Relaxed point defects in TeBi2Ca4 (I-42d)

Each is one defect in a periodic cell, named by the atoms that it adds and removes. Nearby atoms may have rearranged, and its site needn't be the most stable one. Unless it was free, the lattice is the bulk crystal's, which may come from another functional.

One interstitial H atom (Bi16Ca32HTe8, charge +1), loosely relaxed in r2SCAN+rVV10:
57
Lattice="-9.545 -9.545 0 9.545 -9.545 0 0 -9.545 9.5577" pbc="T T T"
Te 0.021 -9.548 0.011
Te -0.003 -0.001 -0.001
Ca -6.437 -10.266 0.495
Ca 3.12 -10.278 0.495
Ca 6.455 -8.848 0.454
Ca -3.094 -8.815 0.553
Bi -5.992 -7.18 1.148
Bi 6.036 -11.952 1.167
Bi -3.515 -11.899 1.164
Bi 3.596 -7.181 1.17
Ca -3.1 -14.935 1.781
Ca -6.424 -13.609 1.819
Ca 3.096 -13.632 1.806
Ca -3.075 -5.489 1.851
H -2.149 -17.022 2.084
Te 0.007 -14.372 2.392
Te 0.052 -4.818 2.353
Ca -0.64 -20.864 2.826
Ca 0.8 -17.456 2.899
Ca -0.698 -11.244 2.878
Ca 0.735 -7.897 2.912
Bi 2.386 -10.8 3.544
Bi -7.117 -10.802 3.556
Bi -2.357 -8.283 3.573
Bi -2.296 -18.07 3.691
Ca -5.51 -17.464 4.231
Ca 4.094 -17.444 4.219
Ca 5.428 -11.354 4.195
Ca -4.026 -11.242 4.235
Te -4.72 -14.376 4.721
Te 4.773 -14.367 4.758
Ca -1.633 -15.011 5.319
Ca 7.895 -15.018 5.265
Ca -7.825 -13.625 5.271
Ca 1.694 -13.615 5.286
Bi -1.262 -21.402 5.887
Bi -1.218 -11.935 5.929
Bi -8.278 -16.717 5.968
Bi 1.277 -16.721 5.974
Ca 1.729 -19.821 6.601
Ca 1.715 -10.265 6.611
Ca -1.632 -8.83 6.601
Ca -1.543 -18.324 6.834
Te -4.69 -19.075 7.064
Te 4.824 -19.103 7.139
Ca -4.046 -22.177 7.675
Ca -5.454 -16.013 7.655
Ca 4.099 -16.003 7.658
Ca -4.037 -12.657 7.677
Bi 2.396 -22.608 8.319
Bi 7.191 -15.52 8.317
Bi 2.411 -13.047 8.333
Bi -2.356 -15.538 8.36
Ca 0.73 -25.541 9.012
Ca -0.703 -22.173 8.965
Ca 0.766 -15.985 9.031
Ca -0.698 -12.647 8.97
